Relaxed structures: Pm-3m LaB6(111) on P63/mmc Ti(0001)

1 cell of LaB6(111) on 4 of Ti(0001), with [01-1] along [11-20]; the film is strained by −0.1% and −0.1% in the plane and +0.0% along its normal. The learned potential PET-MAD placed the film on the substrate, for up to three pairs of terminations. DFT then relaxed up to 6 Å on each side of the interface, with the rest of the substrate held and the rest of the film rigid, and the same atoms of each slab alone.

The interface (30 B, 5 La and 20 Ti atoms), relaxed in r2SCAN+rVV10:
55
Lattice="5.86 0 0 -2.93 5.0749 0 0 0 34.56" pbc="T T F"
Ti 1.456 0.847 6.52
Ti 4.386 0.847 6.52
Ti -0.009 3.385 6.52
Ti 2.921 3.385 6.52
Ti 0 1.69 8.691
Ti 2.93 1.69 8.691
Ti -1.465 4.228 8.691
Ti 1.465 4.228 8.691
Ti 1.465 0.846 11.051
Ti 4.395 0.846 11.051
Ti 0 3.383 11.051
Ti 2.93 3.383 11.051
Ti -1.468 4.231 13.23
Ti -0.04 1.67 13.397
Ti 2.967 1.671 13.402
Ti 1.464 4.275 13.397
Ti 1.466 0.783 15.525
Ti -0.057 3.417 15.52
Ti 2.986 3.416 15.525
Ti 4.4 0.845 16.4
B -1.463 3.188 17.45
B -0.56 4.75 17.449
B -2.365 4.751 17.45
La 1.47 2.536 18.248
B 3.493 0.322 18.561
B 5.302 0.325 18.56
B 4.397 1.891 18.561
B 3.52 1.35 20.004
B -0.583 1.354 20.005
B 1.473 4.905 20.005
La -1.46 4.228 20.389
B 0.585 2.028 20.979
B 2.352 2.022 20.981
B 1.476 3.557 20.978
B 1.463 1.518 22.409
B 2.357 3.037 22.409
B 0.596 3.051 22.407
La 4.402 0.843 22.892
B 1.454 0.153 23.361
B -0.58 3.745 23.359
B 3.545 3.707 23.362
B -1.455 3.213 24.814
B -2.337 4.729 24.813
B -0.582 4.736 24.815
La 1.479 2.534 25.24
B 3.533 0.345 25.79
B 5.269 0.34 25.787
B 4.406 1.845 25.788
B -0.594 1.341 27.269
B 3.546 1.341 27.274
B 1.472 4.925 27.27
La -1.458 4.218 27.595
B 0.67 2.068 28.001
B 2.281 2.073 28.004
B 1.475 3.467 28.007

The strained slab of Pm-3m LaB6(111) alone (30 B and 5 La atoms), relaxed in r2SCAN+rVV10:
35
Lattice="5.86 0 0 -2.93 5.0749 0 0 0 24" pbc="T T F"
B -1.475 3.303 6.864
B -2.28 4.703 6.858
B -0.664 4.702 6.864
La 1.466 2.539 7.307
B 3.517 0.346 7.642
B 5.259 0.351 7.634
B 4.388 1.859 7.641
B -0.588 1.36 9.095
B 3.51 1.356 9.097
B 1.466 4.908 9.096
La -1.464 4.232 9.668
B 0.578 2.032 10.082
B 2.345 2.027 10.082
B 1.47 3.562 10.082
B 1.458 1.519 11.52
B 2.354 3.042 11.52
B 0.59 3.055 11.519
La 4.398 0.847 12.014
B 1.45 0.157 12.483
B -0.584 3.748 12.481
B 3.54 3.711 12.484
B -1.46 3.216 13.936
B -2.342 4.732 13.935
B -0.587 4.739 13.937
La 1.474 2.537 14.362
B 3.528 0.348 14.912
B 5.265 0.344 14.909
B 4.401 1.848 14.91
B -0.599 1.344 16.391
B 3.542 1.344 16.396
B 1.468 4.929 16.392
La -1.463 4.222 16.717
B 0.666 2.071 17.123
B 2.277 2.076 17.126
B 1.47 3.471 17.129
